Relaxed structures: Fd-3m Co3O4(100) on Pmc21 InGaN2(100) [wurtzite (11-20)]

1 cell of Co3O4(100) on 1 of InGaN2(100), with [01-1] along [001]; the film is strained by +3.1% and −4.0% in the plane and +0.5% along its normal. The learned potential PET-MAD placed the film on the substrate, for up to three pairs of terminations. DFT then relaxed up to 6 Å on each side of the interface, with the rest of the substrate held and the rest of the film rigid, and the same atoms of each slab alone.

The interface (33 Co, 14 Ga, 14 In, 28 N and 44 O atoms), relaxed in r2SCAN+rVV10:
133
Lattice="5.4497 0 0 0 5.8485 0 0 0 60.48" pbc="T T F"
N 1.891 2.066 7.54
N 4.616 3.784 7.536
Ga 0.09 2.215 7.863
Ga 2.816 3.635 7.863
In 2.705 0.974 9.175
In 5.43 4.876 9.174
N 4.872 1.088 9.28
N 2.149 4.763 9.28
N 1.956 2.067 10.903
N 4.682 3.783 10.9
Ga 0.01 2.002 10.953
Ga 2.736 3.847 10.953
In 2.726 1.012 12.588
N 4.896 1.078 12.588
In 0.001 4.837 12.588
N 2.172 4.771 12.588
Ga 0.007 1.987 14.259
N 1.951 2.085 14.259
N 4.676 3.763 14.259
Ga 2.732 3.862 14.259
In 2.726 1.012 15.929
N 4.896 1.078 15.929
In 0.001 4.837 15.929
N 2.172 4.771 15.929
Ga 0.007 1.987 17.6
N 1.951 2.085 17.6
N 4.676 3.763 17.6
Ga 2.732 3.862 17.6
In 2.726 1.012 19.27
N 4.896 1.078 19.27
In 0.001 4.837 19.27
N 2.172 4.771 19.27
Ga 0.007 1.987 20.941
N 1.951 2.085 20.941
N 4.676 3.763 20.941
Ga 2.732 3.862 20.941
In 2.726 1.012 22.611
N 4.896 1.078 22.611
In 0.001 4.837 22.611
N 2.172 4.771 22.611
Ga 0.007 1.987 24.282
N 1.951 2.085 24.282
N 4.676 3.763 24.282
Ga 2.732 3.862 24.282
N 2.161 4.777 25.919
In 5.446 4.868 25.928
In 2.729 1.015 25.958
N 4.9 1.112 25.98
Ga 2.72 3.832 27.543
N 1.958 2.063 27.631
N 4.658 3.818 27.614
Ga 0.012 2.052 27.68
N 2.079 4.792 29.148
In 5.427 5.025 29.183
In 2.765 0.986 29.349
N 4.868 1.241 29.371
O 1.71 2.27 30.595
Co 2.625 3.791 30.605
O 4.234 4.513 30.753
Co 0.033 1.852 31.285
O 2.846 0.244 32.421
O 2.833 3.568 32.496
O 0.113 0.321 32.587
O 0.112 3.48 32.648
Co 4.223 4.827 32.553
Co 1.492 4.853 32.593
Co 2.816 1.857 33.4
O 4.327 4.869 34.443
Co 0.097 0.48 34.524
Co 0.095 3.381 34.531
O 1.31 4.858 34.462
O 1.332 1.929 34.631
O 4.308 1.929 34.628
Co 2.828 4.856 35.605
O 0.09 0.619 36.428
O 0.09 3.242 36.428
Co 1.452 1.931 36.531
Co 4.177 1.931 36.531
O 2.815 0.619 36.635
O 2.815 3.242 36.635
Co 0.09 4.855 37.539
O 1.593 1.931 38.443
O 4.037 1.931 38.443
Co 2.815 0.468 38.547
Co 2.815 3.393 38.547
O 1.593 4.855 38.651
O 4.037 4.855 38.651
Co 0.09 1.931 39.555
O 2.815 0.318 40.459
O 2.815 3.543 40.459
Co 1.452 4.855 40.562
Co 4.177 4.855 40.562
O 0.09 0.318 40.666
O 0.09 3.543 40.666
Co 2.815 1.931 41.57
O 1.312 4.855 42.474
O 4.318 4.855 42.474
Co 0.09 0.468 42.578
Co 0.09 3.393 42.578
O 1.312 1.931 42.682
O 4.318 1.931 42.682
Co 2.815 4.855 43.586
O 0.09 0.619 44.49
O 0.09 3.242 44.49
Co 1.452 1.931 44.594
Co 4.177 1.931 44.594
O 2.815 0.619 44.697
O 2.815 3.242 44.697
Co 0.09 4.855 45.601
O 1.593 1.931 46.505
O 4.037 1.931 46.505
Co 2.815 0.468 46.609
Co 2.815 3.393 46.609
O 1.593 4.855 46.713
O 4.037 4.855 46.713
Co 0.09 1.931 47.617
O 2.815 0.318 48.521
O 2.815 3.543 48.521
Co 1.452 4.855 48.625
Co 4.177 4.855 48.625
O 0.09 0.318 48.728
O 0.09 3.543 48.728
Co 2.815 1.931 49.632
O 1.312 4.855 50.536
O 4.318 4.855 50.536
Co 0.09 0.468 50.64
Co 0.09 3.393 50.64
O 1.312 1.931 50.744
O 4.318 1.931 50.744
Co 2.815 4.855 51.648
O 0.09 3.242 52.552
Co 1.452 1.931 52.656
O 2.815 0.619 52.759

The strained slab of Fd-3m Co3O4(100) alone (33 Co and 44 O atoms), relaxed in r2SCAN+rVV10:
77
Lattice="5.4497 0 0 0 5.8485 0 0 0 35.84" pbc="T T F"
O 1.461 2.663 6.702
Co 2.652 3.862 6.942
O 3.96 4.946 7.009
Co 0.279 2.292 7.982
O 2.66 0.604 8.811
O 2.653 3.892 8.789
Co 4.041 5.204 8.822
O 5.406 0.669 8.938
Co 1.341 5.204 8.924
O 5.402 3.876 8.995
Co 2.69 2.204 9.771
O 1.161 5.214 10.81
O 4.174 5.219 10.77
Co 5.395 0.83 10.875
Co 5.397 3.751 10.884
O 1.183 2.291 10.979
O 4.168 2.293 10.982
Co 2.688 5.219 11.943
O 5.394 0.979 12.777
O 5.394 3.602 12.777
Co 1.307 2.291 12.881
Co 4.032 2.291 12.881
O 2.669 0.979 12.985
O 2.669 3.602 12.985
Co 5.394 5.215 13.889
O 1.447 2.291 14.793
O 3.892 2.291 14.793
Co 2.669 0.829 14.897
Co 2.669 3.753 14.897
O 1.447 5.215 15.001
O 3.892 5.215 15.001
Co 5.394 2.291 15.905
O 2.669 0.678 16.808
O 2.669 3.903 16.808
Co 1.307 5.215 16.912
Co 4.032 5.215 16.912
O 5.394 0.678 17.016
O 5.394 3.903 17.016
Co 2.669 2.291 17.92
O 1.167 5.215 18.824
O 4.172 5.215 18.824
Co 5.394 0.829 18.928
Co 5.394 3.753 18.928
O 1.167 2.291 19.032
O 4.172 2.291 19.032
Co 2.669 5.215 19.936
O 5.394 0.979 20.84
O 5.394 3.602 20.84
Co 1.307 2.291 20.943
Co 4.032 2.291 20.943
O 2.669 0.979 21.047
O 2.669 3.602 21.047
Co 5.394 5.215 21.951
O 1.447 2.291 22.855
O 3.892 2.291 22.855
Co 2.669 0.829 22.959
Co 2.669 3.753 22.959
O 1.447 5.215 23.063
O 3.892 5.215 23.063
Co 5.394 2.291 23.967
O 2.669 0.678 24.871
O 2.669 3.903 24.871
Co 1.307 5.215 24.974
Co 4.032 5.215 24.974
O 5.394 0.678 25.078
O 5.394 3.903 25.078
Co 2.669 2.291 25.982
O 1.167 5.215 26.886
O 4.172 5.215 26.886
Co 5.394 0.829 26.99
Co 5.394 3.753 26.99
O 1.167 2.291 27.094
O 4.172 2.291 27.094
Co 2.669 5.215 27.998
O 5.394 3.602 28.902
Co 1.307 2.291 29.005
O 2.669 0.979 29.109

The interface (33 Co, 14 Ga, 14 In, 28 N and 44 O atoms), relaxed in r2SCAN+rVV10:
133
Lattice="5.4497 0 0 0 5.8485 0 0 0 60.48" pbc="T T F"
N 4.89 1.085 7.767
N 2.165 4.765 7.768
In 2.839 0.889 7.876
In 0.112 4.96 7.873
Ga 0.002 1.978 9.385
N 1.946 2.096 9.377
N 4.671 3.754 9.376
Ga 2.727 3.872 9.385
In 2.729 1.014 11.085
N 4.904 1.08 11.084
In 0.004 4.834 11.084
N 2.178 4.769 11.085
Ga 0.007 1.987 12.745
N 1.951 2.085 12.745
N 4.676 3.763 12.745
Ga 2.732 3.862 12.745
In 2.726 1.012 14.415
N 4.896 1.078 14.415
In 0.001 4.837 14.415
N 2.172 4.771 14.415
Ga 0.007 1.987 16.086
N 1.951 2.085 16.086
N 4.676 3.763 16.086
Ga 2.732 3.862 16.086
In 2.726 1.012 17.756
N 4.896 1.078 17.756
In 0.001 4.837 17.756
N 2.172 4.771 17.756
Ga 0.007 1.987 19.427
N 1.951 2.085 19.427
N 4.676 3.763 19.427
Ga 2.732 3.862 19.427
In 2.726 1.012 21.098
N 4.896 1.078 21.098
In 0.001 4.837 21.098
N 2.172 4.771 21.098
Ga 0.007 1.987 22.768
N 1.951 2.085 22.768
N 4.676 3.763 22.768
Ga 2.732 3.862 22.768
In 2.726 1.012 24.439
N 4.896 1.078 24.439
In 0.001 4.837 24.439
N 2.172 4.771 24.439
Ga 5.436 2.03 26.081
N 1.934 2.08 26.106
Ga 2.727 3.858 26.085
N 4.675 3.813 26.151
N 4.829 1.149 27.721
N 2.122 4.74 27.698
In 2.665 0.976 27.767
In 5.406 4.909 27.89
Ga 5.303 2.137 29.334
Ga 2.656 3.842 29.387
N 1.805 2.064 29.511
N 4.571 3.918 29.612
O 1.623 5.06 30.42
Co 2.544 0.754 30.608
O 4.283 1.282 30.637
Co 5.435 4.599 31.317
O 2.831 0.42 32.434
O 2.848 2.959 32.403
Co 4.227 1.682 32.485
O 0.121 0.346 32.615
Co 1.495 1.729 32.565
O 0.118 3.033 32.556
Co 2.82 4.572 33.369
O 1.301 1.725 34.434
O 4.32 1.734 34.382
Co 0.091 0.252 34.493
Co 0.088 3.197 34.486
O 1.326 4.65 34.594
O 4.304 4.655 34.588
Co 2.83 1.738 35.561
O 0.084 0.12 36.39
O 0.084 3.345 36.39
Co 1.446 4.657 36.494
Co 4.171 4.657 36.494
O 2.809 0.12 36.598
O 2.809 3.345 36.598
Co 0.084 1.732 37.502
O 1.587 4.657 38.406
O 4.031 4.657 38.406
Co 2.809 0.27 38.51
Co 2.809 3.195 38.51
O 1.587 1.732 38.613
O 4.031 1.732 38.613
Co 0.084 4.657 39.517
O 2.809 0.421 40.421
O 2.809 3.044 40.421
Co 1.446 1.732 40.525
Co 4.171 1.732 40.525
O 0.084 0.421 40.629
O 0.084 3.044 40.629
Co 2.809 4.657 41.533
O 1.306 1.732 42.437
O 4.311 1.732 42.437
Co 0.084 0.27 42.541
Co 0.084 3.195 42.541
O 1.306 4.657 42.644
O 4.311 4.657 42.644
Co 2.809 1.732 43.548
O 0.084 0.12 44.452
O 0.084 3.345 44.452
Co 1.446 4.657 44.556
Co 4.171 4.657 44.556
O 2.809 0.12 44.66
O 2.809 3.345 44.66
Co 0.084 1.732 45.564
O 1.587 4.657 46.468
O 4.031 4.657 46.468
Co 2.809 0.27 46.572
Co 2.809 3.195 46.572
O 1.587 1.732 46.675
O 4.031 1.732 46.675
Co 0.084 4.657 47.579
O 2.809 0.421 48.483
O 2.809 3.044 48.483
Co 1.446 1.732 48.587
Co 4.171 1.732 48.587
O 0.084 0.421 48.691
O 0.084 3.044 48.691
Co 2.809 4.657 49.595
O 1.306 1.732 50.499
O 4.311 1.732 50.499
Co 0.084 0.27 50.603
Co 0.084 3.195 50.603
O 1.306 4.657 50.707
O 4.311 4.657 50.707
Co 2.809 1.732 51.61
O 0.084 0.12 52.514
Co 1.446 4.657 52.618
O 2.809 3.345 52.722
